Relaxed crystal structures

Li12AuPa3Se16 (C2), relaxed in r2SCAN:
{"group": "C2", "cell": {"a": 13.566, "b": 15.941, "c": 7.861, "beta": 125.2}, "sites": [["Li", "2a", 0, 0, 0], ["Li", "2a", 0, 0.2178, 0], ["Li", "2a", 0, 0.4599, 0], ["Li", "2a", 0, 0.7233, 0], ["Li", "2b", 0, 0.5017, 0.5], ["Li", "2b", 0, 0.9891, 0.5], ["Li", "4c", 0.2361, 0.6032, 0.4921], ["Li", "4c", 0.2403, 0.5992, 0.9854], ["Li", "4c", 0.248, 0.3656, 0.9948], ["Au", "2b", 0, 0.7374, 0.5], ["Pa", "2b", 0, 0.2206, 0.5], ["Pa", "4c", 0.2409, 0.8651, 0.4994], ["Se", "4c", 0.0044, 0.6224, 0.7333], ["Se", "4c", 0.0074, 0.1061, 0.7575], ["Se", "4c", 0.007, 0.3477, 0.2552], ["Se", "4c", 0.0073, 0.8551, 0.7448], ["Se", "4c", 0.2309, 0.7365, 0.7386], ["Se", "4c", 0.2326, 0.4857, 0.2337], ["Se", "4c", 0.2418, 0.979, 0.2468], ["Se", "4c", 0.2482, 0.2373, 0.7392]]}

Li12AuPa3Se16 (C2), relaxed in r2SCANh:
{"group": "C2", "cell": {"a": 13.541, "b": 15.926, "c": 7.853, "beta": 125.18}, "sites": [["Li", "2a", 0, 0, 0], ["Li", "2a", 0, 0.2173, 0], ["Li", "2a", 0, 0.4577, 0], ["Li", "2a", 0, 0.7229, 0], ["Li", "2b", 0, 0.5016, 0.5], ["Li", "2b", 0, 0.9885, 0.5], ["Li", "4c", 0.2358, 0.6026, 0.4913], ["Li", "4c", 0.2406, 0.5981, 0.9851], ["Li", "4c", 0.2479, 0.365, 0.9949], ["Au", "2b", 0, 0.7372, 0.5], ["Pa", "2b", 0, 0.2198, 0.5], ["Pa", "4c", 0.2411, 0.8648, 0.4992], ["Se", "4c", 0.0047, 0.6227, 0.7322], ["Se", "4c", 0.0074, 0.1057, 0.7572], ["Se", "4c", 0.007, 0.3467, 0.2554], ["Se", "4c", 0.0069, 0.8543, 0.7436], ["Se", "4c", 0.2302, 0.7363, 0.7372], ["Se", "4c", 0.2321, 0.485, 0.2335], ["Se", "4c", 0.2419, 0.9784, 0.2471], ["Se", "4c", 0.2481, 0.2369, 0.739]]}

Li12Pa3IrSe16 (P1), relaxed in r2SCAN:
{"group": "P1", "cell": {"a": 10.442, "b": 7.849, "c": 10.418, "alpha": 112.44, "beta": 81.74, "gamma": 67.54}, "sites": [["Li", "1a", 0.0733, 0.75, 0.8233], ["Li", "1a", 0.9375, 0.2329, 0.1685], ["Li", "1a", 0.8133, 0.7319, 0.5498], ["Li", "1a", 0.1948, 0.2102, 0.4267], ["Li", "1a", 0.9416, 0.731, 0.1779], ["Li", "1a", 0.5898, 0.2273, 0.3011], ["Li", "1a", 0.5707, 0.7362, 0.3234], ["Li", "1a", 0.4664, 0.2318, 0.7006], ["Li", "1a", 0.3142, 0.7358, 0.0484], ["Li", "1a", 0.7184, 0.2254, 0.9376], ["Li", "1a", 0.4416, 0.7512, 0.675], ["Li", "1a", 0.0938, 0.2119, 0.7913], ["Ir", "1a", 0.2057, 0.7121, 0.4297], ["Pa", "1a", 0.305, 0.2591, 0.0618], ["Pa", "1a", 0.7094, 0.7327, 0.9447], ["Pa", "1a", 0.8259, 0.2103, 0.5417], ["Se", "1a", 0.3103, 0.9509, 0.5326], ["Se", "1a", 0.1997, -0.0093, 0.935], ["Se", "1a", 0.3007, 0.4989, 0.5362], ["Se", "1a", 0.21, 0.4713, 0.9124], ["Se", "1a", 0.426, 0.5121, 0.1982], ["Se", "1a", 0.0686, 0.5041, 0.3179], ["Se", "1a", 0.9685, 0.9542, 0.6577], ["Se", "1a", 0.5744, -0.0089, 0.8229], ["Se", "1a", 0.831, 0.9787, 0.0554], ["Se", "1a", 0.6787, -0.0029, 0.4444], ["Se", "1a", 0.8191, 0.4883, 0.0653], ["Se", "1a", 0.7012, 0.4722, 0.4315], ["Se", "1a", 0.9427, 0.479, 0.6791], ["Se", "1a", 0.5877, 0.4764, 0.8105], ["Se", "1a", 0.4456, 0.9983, 0.1816], ["Se", "1a", 0.084, -0.0506, 0.3066]]}

Li12Pa3MoSe16 (P1), relaxed in r2SCAN:
{"group": "P1", "cell": {"a": 10.429, "b": 7.847, "c": 10.45, "alpha": 112.12, "beta": 81.51, "gamma": 67.85}, "sites": [["Li", "1a", 0.0733, 0.75, 0.8233], ["Li", "1a", 0.9317, 0.2542, 0.1878], ["Li", "1a", 0.8068, 0.7404, 0.5569], ["Li", "1a", 0.1785, 0.2661, 0.4384], ["Li", "1a", 0.933, 0.7453, 0.1912], ["Li", "1a", 0.5542, 0.2633, 0.3325], ["Li", "1a", 0.5783, 0.7318, 0.3198], ["Li", "1a", 0.4481, 0.2558, 0.7109], ["Li", "1a", 0.3017, 0.7498, 0.0647], ["Li", "1a", 0.6887, 0.2549, 0.9669], ["Li", "1a", 0.4313, 0.7362, 0.694], ["Li", "1a", 0.0547, 0.2556, 0.8379], ["Mo", "1a", 0.2024, 0.7812, 0.4676], ["Pa", "1a", 0.2933, 0.2673, 0.0735], ["Pa", "1a", 0.6978, 0.7519, 0.9575], ["Pa", "1a", 0.8113, 0.2322, 0.5553], ["Se", "1a", 0.3062, 0.9945, 0.561], ["Se", "1a", 0.1863, 0.0041, 0.9475], ["Se", "1a", 0.2907, 0.5269, 0.5595], ["Se", "1a", 0.1951, 0.488, 0.931], ["Se", "1a", 0.4118, 0.525, 0.2134], ["Se", "1a", 0.0605, 0.5148, 0.3251], ["Se", "1a", 0.953, 0.9729, 0.6715], ["Se", "1a", 0.5629, 0.0071, 0.8359], ["Se", "1a", 0.8193, 0.9946, 0.0692], ["Se", "1a", 0.6707, 0.0093, 0.457], ["Se", "1a", 0.8077, 0.5018, 0.0763], ["Se", "1a", 0.6885, 0.4921, 0.4456], ["Se", "1a", 0.9337, 0.49, 0.6938], ["Se", "1a", 0.5745, 0.4945, 0.8229], ["Se", "1a", 0.434, 1.003, 0.1923], ["Se", "1a", 0.0722, -0.0236, 0.3245]]}

Li12Pa3WSe16 (P1), relaxed in r2SCAN:
{"group": "P1", "cell": {"a": 10.426, "b": 7.846, "c": 10.451, "alpha": 112.14, "beta": 81.5, "gamma": 67.84}, "sites": [["Li", "1a", 0.0733, 0.75, 0.8233], ["Li", "1a", 0.9262, 0.2537, 0.1867], ["Li", "1a", 0.8037, 0.7405, 0.5571], ["Li", "1a", 0.1781, 0.2668, 0.4393], ["Li", "1a", 0.9303, 0.7462, 0.1902], ["Li", "1a", 0.5519, 0.2631, 0.3324], ["Li", "1a", 0.5754, 0.7337, 0.3202], ["Li", "1a", 0.4463, 0.257, 0.709], ["Li", "1a", 0.3008, 0.7513, 0.062], ["Li", "1a", 0.6869, 0.2559, 0.9658], ["Li", "1a", 0.4266, 0.7373, 0.6916], ["Li", "1a", 0.0541, 0.2557, 0.8373], ["W", "1a", 0.1949, 0.7818, 0.4662], ["Pa", "1a", 0.2921, 0.269, 0.073], ["Pa", "1a", 0.6957, 0.752, 0.9565], ["Pa", "1a", 0.8103, 0.2321, 0.5542], ["Se", "1a", 0.302, 0.9929, 0.559], ["Se", "1a", 0.1829, 0.0079, 0.9492], ["Se", "1a", 0.2886, 0.5284, 0.5592], ["Se", "1a", 0.1935, 0.4891, 0.9307], ["Se", "1a", 0.4091, 0.5262, 0.2143], ["Se", "1a", 0.0605, 0.5215, 0.3276], ["Se", "1a", 0.95, 0.9739, 0.6725], ["Se", "1a", 0.5609, 0.0079, 0.8351], ["Se", "1a", 0.817, 0.9947, 0.0681], ["Se", "1a", 0.6697, 0.009, 0.4561], ["Se", "1a", 0.8055, 0.5028, 0.0759], ["Se", "1a", 0.6875, 0.4916, 0.4441], ["Se", "1a", 0.9318, 0.4904, 0.6931], ["Se", "1a", 0.5727, 0.4949, 0.8216], ["Se", "1a", 0.4319, 1.0036, 0.1913], ["Se", "1a", 0.0712, -0.0238, 0.3228]]}
